Relaxed point defects in K2Mg2PAs (Pmma)

Each is one defect in a periodic cell, named by the atoms that it adds and removes. Nearby atoms may have rearranged, and its site needn't be the most stable one. Unless it was free, the lattice is the bulk crystal's, which may come from another functional.

One P vacancy (As8K16Mg16P7, charge -3, atomic moments summing to 0.7 μB), relaxed in r2SCAN:
47
Lattice="6.362 -6.3616 -7.6651 6.362 6.3616 -7.6651 6.362 -6.3616 7.6651" pbc="T T T"
K 11.012 0.003 -12.503
K 11.125 -3.178 -10.39
As 7.953 -3.116 -9.241
As 7.956 3.111 -9.246
As 14.314 -3.178 -9.14
P 11.142 0 -9.037
Mg 12.689 -4.797 -7.697
Mg 15.938 -4.794 -7.697
Mg 9.536 -1.583 -7.71
Mg 12.734 -1.547 -7.66
Mg 9.537 1.581 -7.709
Mg 6.491 -4.875 -7.523
Mg 9.397 -4.891 -7.51
Mg 6.509 4.891 -7.512
P 14.316 -6.36 -6.331
P 7.953 0 -6.313
As 11.154 -3.148 -6.211
K 14.313 -3.175 -4.997
K 7.953 -3.065 -4.896
K 4.784 0.002 -4.921
K 11.127 -0.001 -4.919
K 7.953 3.066 -4.896
K 11.257 -6.358 -4.838
K 7.952 -6.362 -2.867
K 14.313 -6.363 -2.852
K 11.143 -9.535 -2.73
K 4.766 -3.189 -2.727
K 11.145 -3.186 -2.725
K 7.951 0 -2.747
As 7.953 -3.184 -1.473
P 11.127 -6.361 -1.372
P 4.793 -0.003 -1.439
P 11.111 0.003 -1.44
Mg 9.534 -7.908 0.005
Mg 12.732 -7.943 -0.045
Mg 6.373 -4.815 0.008
Mg 9.536 -4.814 0.006
Mg 12.735 -4.778 -0.046
Mg 6.33 -1.565 -0.029
Mg 9.58 -1.564 -0.031
Mg 3.052 -1.486 0.144
P 7.955 -6.361 1.402
As 11.112 -9.507 1.458
As 4.794 -3.214 1.458
As 11.118 -3.211 1.456
K 7.956 -3.183 2.668
K 7.952 -6.363 4.941

One P vacancy (As8K16Mg16P7, charge -1), relaxed in r2SCAN:
47
Lattice="6.362 -6.3616 -7.6651 6.362 6.3616 -7.6651 6.362 -6.3616 7.6651" pbc="T T T"
K 11.116 0.002 -12.58
K 11.125 -3.173 -10.396
As 7.952 -3.097 -9.275
As 7.954 3.103 -9.267
As 14.315 -3.188 -9.136
P 11.165 0.001 -9.083
Mg 12.688 -4.786 -7.66
Mg 15.942 -4.784 -7.659
Mg 9.538 -1.554 -7.727
Mg 12.731 -1.548 -7.658
Mg 9.541 1.556 -7.722
Mg 6.491 -4.741 -7.592
Mg 9.41 -4.744 -7.595
Mg 6.494 4.747 -7.583
P 14.316 -6.362 -6.331
P 7.954 0 -6.319
As 11.12 -3.147 -6.193
K 14.314 -3.182 -4.985
K 11.152 -6.361 -4.912
K 7.953 -2.968 -4.892
K 4.783 0.001 -4.875
K 11.125 -0.002 -4.875
K 7.953 2.965 -4.889
K 14.315 -6.358 -2.883
K 7.952 -6.364 -2.832
K 11.144 -9.533 -2.732
K 4.762 -3.188 -2.727
K 11.147 -3.189 -2.727
K 7.954 -0.001 -2.678
As 7.954 -3.175 -1.476
P 11.103 -6.361 -1.418
P 4.688 -0.001 -1.299
P 11.219 0.002 -1.299
Mg 12.73 -7.916 -0.06
Mg 12.73 -4.806 -0.059
Mg 9.537 -7.91 0.008
Mg 6.372 -4.814 0.007
Mg 9.536 -4.814 0.006
Mg 6.327 -1.578 0.005
Mg 9.581 -1.577 0.005
Mg 3.054 -1.618 0.084
P 7.953 -6.361 1.399
As 11.145 -9.507 1.474
As 4.767 -3.218 1.475
As 11.145 -3.216 1.473
K 7.955 -3.176 2.679
K 7.953 -6.362 4.905

One As vacancy (As7K16Mg16P8, charge -3, atomic moments summing to 0.8 μB), relaxed in r2SCAN:
47
Lattice="6.362 -6.3616 -7.6651 6.362 6.3616 -7.6651 6.362 -6.3616 7.6651" pbc="T T T"
K 11.115 -0.001 -12.546
K 11.149 -3.186 -10.339
As 7.955 -3.186 -9.154
As 14.316 -3.186 -9.104
As 7.954 3.175 -9.097
P 11.111 -0.036 -9.034
Mg 6.375 -4.797 -7.668
Mg 9.535 -4.798 -7.669
Mg 6.375 -1.574 -7.669
Mg 9.535 -1.575 -7.666
Mg 12.739 -4.848 -7.63
Mg 15.895 -4.847 -7.628
Mg 12.739 -1.525 -7.628
Mg 9.578 1.549 -7.636
P 7.954 -6.364 -6.283
P 7.954 -0.006 -6.281
P 14.317 -6.315 -6.173
As 11.134 -3.187 -6.21
K 7.953 3.175 -4.962
K 11.16 -6.362 -4.88
K 7.954 -3.185 -4.861
K 14.317 -3.184 -4.902
K 4.751 -0.009 -4.877
K 11.161 -0.008 -4.882
K 7.953 -6.467 -2.856
K 7.958 0.092 -2.856
K 4.719 -3.191 -2.757
K 11.192 -3.186 -2.76
K 11.121 -9.55 -2.675
K 14.318 -6.362 -2.729
P 11.162 -6.398 -1.375
P 4.749 0.024 -1.374
P 11.159 0.025 -1.371
Mg 6.514 -4.712 -0.17
Mg 9.401 -4.714 -0.17
Mg 6.508 -1.657 -0.167
Mg 9.395 -1.662 -0.169
Mg 9.534 -7.886 0.034
Mg 12.691 -4.814 0.027
Mg 3.216 -1.558 0.028
Mg 12.691 -1.559 0.028
As 11.138 -9.546 1.456
P 7.955 -6.414 1.488
As 4.751 -3.185 1.524
As 11.156 -3.186 1.524
K 7.954 -3.187 2.671
K 7.952 -6.374 4.936

One As vacancy (As7K16Mg16P8, charge -1, atomic moments summing to 0.8 μB), relaxed in r2SCAN:
47
Lattice="6.362 -6.3616 -7.6651 6.362 6.3616 -7.6651 6.362 -6.3616 7.6651" pbc="T T T"
K 11.149 0.025 -12.544
K 11.158 -3.185 -10.385
As 7.955 -3.186 -9.157
As 7.955 3.175 -9.153
As 14.316 -3.187 -9.132
P 11.168 0.003 -9.041
Mg 9.553 -4.812 -7.688
Mg 9.554 -1.56 -7.687
Mg 9.569 1.558 -7.682
Mg 12.739 -4.812 -7.639
Mg 15.893 -4.813 -7.639
Mg 12.74 -1.559 -7.638
P 7.954 -6.381 -6.33
P 7.956 0.011 -6.33
P 14.316 -6.29 -6.16
As 11.132 -3.186 -6.209
K 7.953 -3.185 -5.038
K 7.955 3.175 -4.993
K 11.124 -6.339 -4.88
K 14.316 -3.184 -4.894
K 4.787 -0.033 -4.879
K 11.125 -0.033 -4.881
K 7.954 -6.444 -2.837
K 14.315 -6.353 -2.762
K 7.953 0.067 -2.837
K 11.116 -9.549 -2.719
K 4.862 -3.185 -2.701
K 11.046 -3.189 -2.697
P 11.106 -6.361 -1.377
P 4.804 -0.011 -1.375
P 11.101 -0.015 -1.376
Mg 12.717 -11.174 -0.023
Mg 9.533 -7.922 0.025
Mg 12.718 -7.922 -0.022
Mg 6.489 -4.794 0.009
Mg 9.425 -4.797 0.009
Mg 12.704 -4.805 -0.018
Mg 3.206 -1.568 -0.017
Mg 6.485 -1.574 0.01
Mg 9.421 -1.577 0.012
Mg 12.702 -1.569 -0.017
As 11.139 -9.549 1.455
P 7.956 -6.442 1.503
As 4.792 -3.185 1.458
As 11.12 -3.187 1.459
K 7.954 -3.186 2.744
K 7.953 -6.383 4.904

One interstitial P atom (As8K16Mg16P9, charge +1), loosely relaxed in r2SCAN:
49
Lattice="6.362 -6.3616 -7.6651 6.362 6.3616 -7.6651 6.362 -6.3616 7.6651" pbc="T T T"
K 10.331 -0.667 -11.993
K 11.255 -3.284 -10.345
As 8.024 -3.094 -9.246
As 14.357 -3.191 -9.117
As 7.943 3.208 -9.132
P 11.166 0.022 -8.952
Mg 9.604 -4.674 -7.717
Mg 6.461 -1.521 -7.686
Mg 9.59 -1.508 -7.655
Mg 9.551 1.585 -7.657
Mg 15.973 -4.857 -7.643
Mg 12.756 -4.789 -7.631
Mg 12.751 -1.552 -7.637
Mg 6.374 1.598 -7.617
P 7.942 -6.146 -6.381
P 14.303 -6.346 -6.281
P 7.973 0.038 -6.264
As 11.178 -3.154 -6.18
P 6.128 -5.262 -5.375
K 14.368 -3.174 -4.951
K 11.111 -6.316 -4.906
K 4.818 -0.014 -4.874
K 11.154 0.033 -4.9
K 7.963 3.219 -4.941
K 8.148 -2.965 -4.845
K 11.1 -9.485 -2.787
K 7.825 -6.264 -2.838
K 4.911 -3.377 -2.829
K 7.976 0.025 -2.759
K 14.106 -6.25 -2.73
K 11.157 -3.155 -2.706
P 11.127 -0.007 -1.489
P 11.154 -6.369 -1.358
As 7.978 -3.164 -1.424
P 4.761 0.027 -1.373
Mg 12.743 -11.128 -0.34
Mg 9.493 -7.858 -0.125
Mg 3.237 -1.616 -0.138
Mg 6.384 -4.783 0.027
Mg 9.567 -4.787 0.015
Mg 9.556 -1.552 0.009
Mg 6.37 -1.545 -0.001
Mg 12.666 -1.474 0.041
As 11.331 -9.619 1.418
P 8.014 -6.383 1.405
As 11.156 -3.181 1.491
As 4.75 -3.122 1.478
K 7.905 -3.242 2.695
K 8.005 -6.403 4.818

One interstitial P atom (As8K16Mg16P9, charge +3), loosely relaxed in r2SCAN:
49
Lattice="6.362 -6.3616 -7.6651 6.362 6.3616 -7.6651 6.362 -6.3616 7.6651" pbc="T T T"
K 10.523 -0.501 -12.165
K 11.228 -3.24 -10.364
As 8 -3.125 -9.253
As 14.367 -3.203 -9.067
As 7.943 3.231 -9.108
P 11.147 -0.005 -8.984
Mg 9.589 -4.661 -7.764
Mg 6.482 -1.519 -7.75
Mg 15.885 -4.931 -7.724
Mg 9.572 -1.528 -7.67
Mg 12.728 -4.806 -7.601
Mg 12.722 -1.555 -7.625
Mg 6.358 1.569 -7.61
Mg 9.546 1.562 -7.648
P 14.306 -6.364 -6.274
P 7.772 -6.129 -6.328
P 7.947 0.015 -6.282
As 11.142 -3.192 -6.185
P 6.394 -4.933 -5.25
K 11.133 -6.358 -4.885
K 14.333 -3.178 -4.947
K 4.785 0.005 -4.872
K 11.177 0.047 -4.876
K 7.95 3.172 -4.931
K 8.371 -2.672 -4.673
K 11.082 -9.474 -2.821
K 7.866 -6.305 -2.772
K 14.182 -6.27 -2.753
K 4.88 -3.331 -2.763
K 7.9 0.059 -2.75
K 11.17 -3.248 -2.72
P 11.106 -0.029 -1.479
As 7.954 -3.179 -1.423
P 4.742 0.029 -1.35
P 11.148 -6.394 -1.348
Mg 12.731 -11.137 -0.408
Mg 3.314 -1.676 -0.156
Mg 9.442 -7.804 -0.134
Mg 12.59 -1.603 -0.079
Mg 6.367 -4.801 0.026
Mg 9.55 -4.789 0.023
Mg 6.37 -1.562 0.014
Mg 9.52 -1.592 0.004
P 7.987 -6.387 1.4
As 11.369 -9.751 1.462
As 11.14 -3.185 1.483
As 4.749 -3.147 1.475
K 7.913 -3.234 2.711
K 8.023 -6.41 4.773

One interstitial P atom (As8K16Mg16P9, charge -1), loosely relaxed in r2SCAN:
49
Lattice="6.362 -6.3616 -7.6651 6.362 6.3616 -7.6651 6.362 -6.3616 7.6651" pbc="T T T"
K 10.55 0.068 -12.307
K 11.165 -3.089 -10.458
As 14.292 -3.136 -9.214
As 7.912 -3.238 -9.023
P 11.05 0.033 -9.025
As 7.917 3.298 -9.026
Mg 12.737 -4.757 -7.741
Mg 15.84 -4.761 -7.736
Mg 9.709 -4.75 -7.661
Mg 12.716 -1.509 -7.706
Mg 6.305 -1.549 -7.594
Mg 9.536 -1.544 -7.603
Mg 6.304 1.603 -7.595
Mg 9.534 1.608 -7.602
P 14.28 -6.33 -6.349
P 7.922 0.03 -6.265
As 11.235 -3.086 -6.213
P 8.976 -6.309 -5.87
P 6.822 -6.356 -5.78
K 7.933 -3.367 -5.005
K 7.942 3.423 -5.007
K 14.279 -3.088 -4.942
K 4.683 0.034 -4.904
K 11.155 0.031 -4.913
K 11.589 -6.339 -4.673
K 7.93 0.032 -2.899
K 11.075 -9.495 -2.758
K 7.946 -6.331 -2.822
K 4.792 -3.186 -2.774
K 11.066 -3.183 -2.767
K 14.268 -6.335 -2.548
As 7.925 -3.163 -1.547
P 4.827 0.031 -1.513
P 11.039 0.025 -1.5
P 11.151 -6.334 -1.365
Mg 6.374 -1.54 -0.073
Mg 9.476 -1.542 -0.064
Mg 9.492 -7.873 -0.037
Mg 6.353 -4.79 -0.039
Mg 9.488 -4.794 -0.038
Mg 3.343 -1.534 0.02
Mg 12.503 -11.145 0.069
Mg 12.5 -1.539 0.054
P 7.919 -6.333 1.353
As 10.972 -9.446 1.463
As 4.87 -3.21 1.454
As 10.966 -3.223 1.455
K 7.921 -3.21 2.725
K 7.916 -6.33 4.936

One interstitial P atom (As8K16Mg16P9, charge -3), relaxed in r2SCAN:
49
Lattice="6.362 -6.3616 -7.6651 6.362 6.3616 -7.6651 6.362 -6.3616 7.6651" pbc="T T T"
K 10.415 -0.577 -11.925
K 11.212 -3.182 -10.327
As 8.049 -3.044 -9.27
As 14.305 -3.188 -9.151
As 7.938 3.143 -9.185
P 10.926 -0.11 -8.747
Mg 9.508 -4.755 -7.761
Mg 12.738 -4.784 -7.675
Mg 15.96 -4.769 -7.625
Mg 12.715 -1.5 -7.647
Mg 9.578 1.61 -7.575
Mg 9.446 -1.604 -7.55
P 8.164 -6.483 -6.6
Mg 6.228 -5.019 -6.259
P 14.281 -6.287 -6.23
As 11.144 -3.209 -6.154
P 7.867 0.043 -6.203
K 11.274 0.139 -5.106
K 11.259 -6.283 -4.976
K 14.308 -3.116 -4.974
K 7.868 3.172 -5.011
K 4.705 0.077 -4.921
K 8.148 -2.862 -4.632
P 6.381 -5.188 -3.844
K 8.687 -6.969 -3.424
K 4.582 -2.879 -3.031
K 14.187 -6.292 -2.697
K 11.134 -3.122 -2.692
K 8.019 0.079 -2.743
K 11.265 -9.686 -2.547
P 4.863 0.042 -1.467
P 11.162 -6.292 -1.438
Mg 6.508 -5.023 -1.432
As 8.062 -2.974 -1.337
P 11.085 -0.016 -1.346
Mg 9.503 -7.836 -0.087
Mg 3.281 -1.61 -0.129
Mg 12.735 -7.951 -0.033
Mg 9.484 -4.771 -0.038
Mg 12.708 -4.789 0.004
Mg 6.35 -1.588 0.036
Mg 12.734 -1.507 -0.024
Mg 9.582 -1.474 0.09
As 11.023 -9.339 1.344
P 8.001 -6.381 1.352
As 11.143 -3.19 1.483
As 4.669 -3.04 1.608
K 7.819 -3.323 2.548
K 7.812 -6.229 5.102

One interstitial P atom (As8K16Mg16P9, charge +2, atomic moments summing to 0.5 μB), loosely relaxed in r2SCAN:
49
Lattice="6.362 -6.3616 -7.6651 6.362 6.3616 -7.6651 6.362 -6.3616 7.6651" pbc="T T T"
K 10.506 -0.499 -12.158
K 11.218 -3.246 -10.357
As 7.999 -3.122 -9.247
As 14.36 -3.198 -9.088
As 7.943 3.217 -9.122
P 11.149 0.003 -8.982
Mg 15.908 -4.899 -7.692
Mg 9.575 -4.682 -7.732
Mg 6.463 -1.539 -7.706
Mg 9.573 -1.524 -7.67
Mg 9.547 1.563 -7.651
Mg 12.73 -4.8 -7.615
Mg 12.725 -1.56 -7.631
Mg 6.364 1.574 -7.615
P 7.82 -6.176 -6.369
P 14.297 -6.36 -6.277
P 7.954 0.029 -6.274
As 11.149 -3.181 -6.184
P 6.391 -4.979 -5.262
K 14.341 -3.187 -4.95
K 11.119 -6.343 -4.894
K 4.794 -0.01 -4.88
K 11.169 0.039 -4.887
K 7.95 3.192 -4.941
K 8.321 -2.707 -4.695
K 11.088 -9.48 -2.808
K 7.864 -6.297 -2.778
K 4.891 -3.342 -2.784
K 14.173 -6.286 -2.743
K 11.166 -3.224 -2.714
K 7.92 0.061 -2.742
P 11.101 -0.032 -1.485
P 11.152 -6.385 -1.351
As 7.958 -3.181 -1.419
P 4.748 0.025 -1.363
Mg 12.726 -11.144 -0.382
Mg 3.291 -1.661 -0.153
Mg 9.462 -7.825 -0.132
Mg 6.37 -4.798 0.024
Mg 9.554 -4.786 0.022
Mg 6.371 -1.558 0.011
Mg 9.523 -1.583 0
Mg 12.622 -1.57 -0.049
As 11.332 -9.716 1.438
P 7.996 -6.389 1.402
As 11.145 -3.185 1.486
As 4.746 -3.142 1.479
K 7.917 -3.224 2.703
K 8.016 -6.405 4.793

One interstitial As atom (As9K16Mg16P8, charge +1), relaxed in r2SCAN:
49
Lattice="6.362 -6.3616 -7.6651 6.362 6.3616 -7.6651 6.362 -6.3616 7.6651" pbc="T T T"
K 10.377 -0.743 -12.02
K 11.316 -3.309 -10.389
As 8.078 -3.112 -9.286
As 14.405 -3.196 -9.168
As 7.999 3.203 -9.191
P 11.214 0.018 -8.999
Mg 9.678 -4.676 -7.773
Mg 6.52 -1.504 -7.758
Mg 16.037 -4.854 -7.678
Mg 12.82 -4.792 -7.675
Mg 12.804 -1.556 -7.689
Mg 9.645 -1.515 -7.7
Mg 6.425 1.594 -7.673
Mg 9.605 1.579 -7.703
P 14.367 -6.348 -6.322
As 8.015 -6.174 -6.328
P 8.029 0.036 -6.319
As 11.234 -3.158 -6.228
P 6.013 -5.186 -5.407
K 14.422 -3.165 -5.005
K 11.213 0.028 -4.951
K 8.017 3.202 -4.983
K 11.193 -6.322 -4.932
K 8.177 -2.976 -4.897
K 4.872 -0.004 -4.931
K 7.837 -6.25 -2.888
K 4.951 -3.361 -2.874
K 11.149 -9.486 -2.833
K 14.173 -6.247 -2.783
K 11.202 -3.163 -2.766
K 8.038 0.022 -2.809
As 8.027 -3.161 -1.475
P 11.188 -0.007 -1.534
P 11.208 -6.364 -1.423
P 4.827 0.025 -1.428
Mg 12.783 -11.125 -0.365
Mg 9.544 -7.857 -0.19
Mg 3.316 -1.638 -0.212
Mg 6.436 -4.786 -0.025
Mg 9.618 -4.789 -0.046
Mg 9.611 -1.553 -0.038
Mg 6.431 -1.544 -0.047
Mg 12.712 -1.508 -0.021
As 11.367 -9.543 1.347
P 8.068 -6.382 1.347
As 11.203 -3.195 1.436
As 4.807 -3.125 1.427
K 7.957 -3.254 2.646
K 8.059 -6.401 4.768

One interstitial As atom (As9K16Mg16P8, charge +3), relaxed in r2SCAN:
49
Lattice="6.362 -6.3616 -7.6651 6.362 6.3616 -7.6651 6.362 -6.3616 7.6651" pbc="T T T"
K 11.08 0.042 -12.559
K 11.075 -3.094 -10.413
As 7.864 3.151 -9.287
As 7.928 -3.201 -9.126
As 14.279 -3.153 -9.115
P 11.088 0.053 -9.045
Mg 9.656 -4.715 -7.767
Mg 9.393 1.541 -7.788
Mg 15.855 -4.77 -7.676
Mg 12.71 -4.74 -7.678
Mg 12.684 -1.544 -7.669
Mg 9.518 -1.537 -7.63
As 8.04 -6.558 -6.259
P 14.287 -6.323 -6.29
P 7.929 0.024 -6.304
As 11.095 -3.139 -6.202
P 9.624 -7.79 -5.231
K 14.324 -3.088 -4.979
K 7.916 -3.133 -4.943
K 4.7 -0.006 -4.895
K 11.089 0.021 -4.896
K 7.526 2.746 -4.723
K 11.746 -5.764 -4.472
K 11.014 -9.377 -2.771
K 8.035 -6.403 -2.782
K 14.423 -6.436 -2.775
K 4.794 -3.218 -2.844
K 7.951 -0.016 -2.779
K 10.986 -3.078 -2.724
P 4.75 0.044 -1.486
As 7.865 -3.124 -1.418
P 11.112 0.007 -1.396
P 11.089 -6.327 -1.326
Mg 3.132 -1.58 -0.412
Mg 12.54 -11.013 -0.196
Mg 6.425 -4.893 -0.158
Mg 12.624 -1.669 -0.15
Mg 6.348 -1.397 -0.067
Mg 9.504 -7.892 0.007
Mg 12.69 -7.889 0.004
Mg 9.508 -4.778 0.019
Mg 12.664 -4.797 -0.029
Mg 9.499 -1.512 0.04
As 11.124 -9.544 1.448
P 7.885 -6.305 1.381
As 4.525 -3.012 1.417
As 11.089 -3.129 1.45
K 7.9 -3.153 2.689
K 7.854 -6.283 4.752

One interstitial As atom (As9K16Mg16P8, charge -1), loosely relaxed in r2SCAN:
49
Lattice="6.362 -6.3616 -7.6651 6.362 6.3616 -7.6651 6.362 -6.3616 7.6651" pbc="T T T"
K 10.726 -0.056 -12.329
K 11.28 -3.04 -10.443
As 7.964 3.045 -9.287
As 7.928 -3.099 -9.162
As 14.314 -3.167 -9.049
P 11.132 0.004 -8.925
Mg 9.644 -4.729 -7.905
Mg 9.507 -1.537 -7.658
Mg 12.735 -4.808 -7.648
Mg 15.897 -4.777 -7.613
Mg 12.688 -1.573 -7.559
Mg 6.348 -1.543 -7.611
Mg 9.517 1.54 -7.647
Mg 6.377 1.563 -7.631
Mg 6.351 -4.817 -7.497
P 8.163 -6.527 -7.057
P 14.274 -6.337 -6.24
As 11.091 -3.21 -6.197
P 7.944 0.043 -6.222
As 7.39 -5.966 -5.001
K 7.952 3.499 -4.992
K 10.73 -6.356 -4.947
K 14.297 -3.163 -4.93
K 11.104 0.02 -4.859
K 7.992 -2.896 -4.807
K 4.765 0.027 -4.847
K 4.991 -3.428 -2.868
K 14.094 -6.394 -2.815
K 11.044 -3.316 -2.754
K 7.986 0.108 -2.783
K 11.104 -9.502 -2.657
K 7.962 -6.354 -2.188
P 4.912 0 -1.54
As 7.967 -3.156 -1.36
P 11.074 0.036 -1.391
P 11.119 -6.344 -1.295
Mg 3.387 -1.75 -0.32
Mg 12.674 -1.625 -0.192
Mg 6.398 -1.524 0.015
Mg 9.533 -1.516 0.019
Mg 9.541 -7.907 0.104
Mg 6.337 -4.763 0.11
Mg 9.565 -4.754 0.108
As 11.083 -9.48 1.495
P 7.932 -6.331 1.465
As 4.76 -3.155 1.49
As 11.164 -3.133 1.467
K 7.94 -3.148 2.747
K 7.893 -6.311 4.931

One interstitial As atom (As9K16Mg16P8, charge -3), relaxed in r2SCAN:
49
Lattice="6.362 -6.3616 -7.6651 6.362 6.3616 -7.6651 6.362 -6.3616 7.6651" pbc="T T T"
K 10.4 -0.588 -11.957
K 11.185 -3.189 -10.325
As 14.301 -3.199 -9.159
As 8.017 -3.08 -9.212
As 7.932 3.14 -9.185
P 10.904 -0.135 -8.773
Mg 9.514 -4.776 -7.734
Mg 12.737 -4.786 -7.675
Mg 12.696 -1.517 -7.678
Mg 6.39 4.838 -7.658
Mg 15.941 -4.751 -7.596
Mg 9.572 1.591 -7.598
Mg 9.437 -1.613 -7.542
P 8.184 -6.51 -6.573
Mg 6.222 -5.011 -6.383
P 14.27 -6.285 -6.22
As 11.152 -3.212 -6.153
P 7.863 0.049 -6.197
K 11.272 0.13 -5.129
K 11.26 -6.297 -4.979
K 14.291 -3.092 -4.972
K 7.885 3.163 -5.011
K 4.683 0.084 -4.924
K 8.177 -2.837 -4.647
As 6.394 -5.188 -3.849
K 8.709 -6.989 -3.403
K 4.567 -2.86 -3.018
K 14.191 -6.316 -2.687
K 11.149 -3.103 -2.692
K 8.035 0.085 -2.74
K 11.262 -9.681 -2.537
P 4.863 0.047 -1.472
P 11.171 -6.293 -1.444
As 8.086 -2.95 -1.355
Mg 6.523 -5.028 -1.327
P 11.127 0.028 -1.269
Mg 9.491 -7.825 -0.099
Mg 9.501 -4.753 -0.067
Mg 3.289 -1.617 -0.135
Mg 12.717 -7.944 -0.006
Mg 12.707 -4.791 0.004
Mg 6.365 -1.579 0.013
Mg 9.592 -1.461 0.101
P 7.96 -6.339 1.276
As 10.991 -9.314 1.363
As 11.144 -3.202 1.49
As 4.695 -3.069 1.561
K 7.824 -3.317 2.539
K 7.814 -6.235 5.126

One interstitial As atom (As9K16Mg16P8, charge +2, atomic moments summing to 0.5 μB), relaxed in r2SCAN:
49
Lattice="6.362 -6.3616 -7.6651 6.362 6.3616 -7.6651 6.362 -6.3616 7.6651" pbc="T T T"
K 11.095 0.017 -12.568
K 11.075 -3.113 -10.406
As 7.867 3.158 -9.264
As 7.93 -3.183 -9.147
As 14.274 -3.156 -9.113
P 11.083 0.048 -9.049
Mg 15.854 -4.775 -7.676
Mg 9.618 -4.743 -7.733
Mg 12.707 -4.747 -7.683
Mg 12.682 -1.545 -7.671
Mg 9.405 1.553 -7.746
Mg 9.51 -1.54 -7.639
As 8.011 -6.499 -6.294
P 14.291 -6.332 -6.293
P 7.917 0.009 -6.297
As 11.092 -3.132 -6.202
P 9.642 -7.763 -5.235
K 7.918 -3.142 -4.951
K 14.32 -3.096 -4.982
K 4.705 -0.002 -4.909
K 11.079 0.036 -4.905
K 7.563 2.79 -4.75
K 11.757 -5.751 -4.47
K 11.003 -9.375 -2.786
K 8.037 -6.415 -2.802
K 14.424 -6.417 -2.765
K 4.787 -3.213 -2.827
K 7.939 -0.017 -2.773
K 11.001 -3.071 -2.71
As 7.875 -3.132 -1.451
P 4.758 0.056 -1.493
P 11.111 0.007 -1.394
P 11.084 -6.337 -1.33
Mg 3.146 -1.561 -0.379
Mg 12.57 -11.024 -0.193
Mg 6.414 -4.873 -0.165
Mg 12.629 -1.656 -0.098
Mg 9.5 -7.897 0.001
Mg 12.688 -7.891 -0.004
Mg 9.505 -4.772 0.012
Mg 12.654 -4.806 -0.025
Mg 9.493 -1.529 0.029
Mg 6.328 -1.434 -0.049
P 7.876 -6.306 1.378
As 4.568 -3.039 1.389
As 11.126 -9.552 1.453
As 11.072 -3.152 1.458
K 7.89 -3.15 2.689
K 7.859 -6.289 4.772

One interstitial As atom (As9K16Mg16P8, charge -2, atomic moments summing to 0.5 μB), loosely relaxed in r2SCAN:
49
Lattice="6.362 -6.3616 -7.6651 6.362 6.3616 -7.6651 6.362 -6.3616 7.6651" pbc="T T T"
K 11.166 0.043 -12.625
K 11.125 -2.887 -10.383
As 14.375 -3.247 -9.153
As 7.9 3.19 -9.17
As 7.915 -3.143 -9.149
P 10.702 -0.005 -8.794
Mg 12.835 -1.284 -8.055
Mg 9.55 -4.768 -7.7
Mg 15.907 -4.765 -7.653
Mg 12.731 -4.704 -7.7
Mg 6.324 -1.538 -7.615
Mg 9.387 -1.603 -7.465
Mg 9.392 1.62 -7.532
P 7.953 -6.361 -6.469
P 14.326 -6.246 -6.203
As 11.11 -3.178 -6.188
P 7.781 0.046 -6.139
K 11.178 0.011 -5.054
K 11.419 -6.196 -4.959
K 14.264 -3.062 -5.001
K 7.713 3.127 -4.97
K 4.669 0.066 -4.869
K 7.799 -3.571 -4.674
K 9.028 -7.289 -3.531
K 7.964 0.028 -2.826
K 11.216 -9.646 -2.722
K 14.314 -6.343 -2.743
K 4.753 -3.253 -2.717
K 11.049 -3.1 -2.735
As 6.667 -5.945 -2.538
P 11.167 -6.35 -1.411
As 7.997 -2.89 -1.382
P 4.796 0.065 -1.425
P 11.134 0.056 -1.41
Mg 6.365 -4.755 -0.226
Mg 9.414 -4.789 -0.171
Mg 3.182 -1.521 -0.063
Mg 12.706 -1.542 -0.068
Mg 12.725 -11.132 -0.044
Mg 9.516 -7.871 -0.03
Mg 12.644 -4.785 -0.007
Mg 6.378 -1.446 0.012
Mg 9.546 -1.439 0.043
P 7.932 -6.303 1.381
As 11.084 -3.154 1.418
As 11.105 -9.501 1.458
As 4.727 -3.081 1.491
K 7.94 -3.18 2.619
K 7.944 -6.317 4.904

One interstitial Mg atom (As8K16Mg17P8, charge +2), relaxed in r2SCAN:
49
Lattice="6.362 -6.3616 -7.6651 6.362 6.3616 -7.6651 6.362 -6.3616 7.6651" pbc="T T T"
K 11.001 0.024 -12.615
K 11.082 -3.054 -10.459
As 14.456 -3 -9.341
As 7.966 -3.144 -9.152
As 7.972 3.197 -9.129
P 11.114 0.038 -8.951
Mg 12.916 -4.6 -8.078
Mg 9.493 -4.746 -7.768
Mg 15.968 -4.721 -7.747
Mg 9.528 -1.542 -7.674
Mg 12.804 -1.504 -7.695
Mg 6.372 4.802 -7.673
Mg 6.39 -4.79 -7.63
Mg 6.385 -1.545 -7.63
Mg 6.38 1.581 -7.636
Mg 9.528 1.598 -7.643
P 14.234 -6.273 -6.439
P 8.014 -6.331 -6.28
Mg 11.647 -6.054 -6.251
As 11.245 -3.328 -6.271
P 7.998 0.006 -6.245
K 8.02 -3.172 -4.971
K 14.333 -3.186 -4.951
K 7.837 3.07 -5.009
K 11.179 -0.06 -4.918
K 4.785 0.025 -4.865
K 9.923 -7.388 -3.891
K 8.088 -0.033 -2.89
K 14.188 -6.321 -2.82
K 7.468 -6.113 -2.83
K 11.191 -3.304 -2.783
K 4.732 -3.177 -2.763
K 11.363 -9.805 -2.72
As 7.996 -3.207 -1.545
P 4.817 0.049 -1.35
P 11.166 0.002 -1.379
P 11.201 -6.322 -1.3
Mg 6.463 -1.626 -0.215
Mg 9.579 -1.576 -0.082
Mg 9.599 -7.861 -0.001
Mg 9.56 -4.792 0.003
Mg 3.162 -1.549 -0.027
Mg 6.386 -4.751 0.061
P 7.96 -6.336 1.403
As 11.142 -9.54 1.477
As 11.116 -3.136 1.473
As 4.837 -2.988 1.496
K 7.981 -3.085 2.704
K 7.952 -6.371 4.839
